Computed properties of RbTlRuF6 (F-43m)

RbTlRuF6 was derived from KTlRuF6 (F-43m; itself a constructed crystal) by replacing K by Rb.

We optimised the atoms and lattice with plane-wave r2SCAN in VASP, keeping the symmetry. For comparison we relaxed it with PBEsol (VASP) and the machine-learned potential SevenNet-l3i5.

Computing times, on virtual CPUs of a shared Intel Xeon server
Method | k-points | One run
r2SCAN (VASP) | 7×7×7 | not given
r2SCAN (GPAW) | 7×7×7 | 3 min on 6 CPUs
PBEsol (VASP) | 7×7×7 | not given
SevenNet-l3i5 | n/a | under 1 s on 1 CPU
PBEsol+DMFT (w2dynamics) | 10×10×10 | not given
One run is the wall time to compute the 9-atom cell from scratch, at fixed geometry with those k-points, plus any analysis of its bands, orbitals and charges, which differs between methods. DMFT's k-points and times are for primitive cells, which can have fewer atoms, and one run covers its bands and all the iterations of its loop.

r2SCAN often misses the gap of magnetic compounds like this one. The density of states is a broadened average over interpolated bands, and can be 20% or more from the value at the Fermi level itself. The spins were started parallel, and another order may lie lower. A review of the runs doubts the density of states, as the average over energy may be far from the value at the Fermi level itself, and can even change the other way.

The crystal is cubic (F-43m). Its primitive cell in POSCAR format:
RbTlRuF6
1.0
0 4.2692 4.2692
4.2692 0 4.2692
4.2692 4.2692 0
F Rb Ru Tl
6 1 1 1
Direct
0.9762 0.5238 0.5238
0.9762 0.9762 0.5238
0.5238 0.9762 0.9762
0.5238 0.5238 0.9762
0.5238 0.9762 0.5238
0.9762 0.5238 0.9762
0 0 0
0.75 0.75 0.75
0.5 0.5 0.5

At 0 K, SevenNet-l3i5 finds it unstable, with imaginary vibration at the zone centre (down to 60i cm⁻¹).

Method | Formation energy (eV/atom) | Spin moment per atom (μB) | Volume per atom (Å³) | Density of states at E_F (states/eV per atom)
r2SCAN | −2.303 | 0.22 | 17.29 | 0.89
PBEsol | −2.062 | 0.22 | 17.21 | 0.88
SevenNet-l3i5 | −2.117 | n/a | 18.86 | n/a

It has no band gap in r2SCAN, and the states at the Fermi level are mainly Ru d. The hybrid HSE06 in the program VASP has no result, as it failed a test of convergence. Dynamical mean-field theory (PBEsol+DMFT in w2dynamics; U = 4.8 eV and J = 0.62 eV on Ru d; a static U of 12 eV on F p) describes the paramagnet at 600 K. Such results depend on U and J, and a gap is typically 0.6 eV off. The paramagnet is an insulator, whose states are 20% Ru d just below the gap and 89% just above. It has a gap of about 1.4 eV and unscreened d moments of up to 1.8 μB.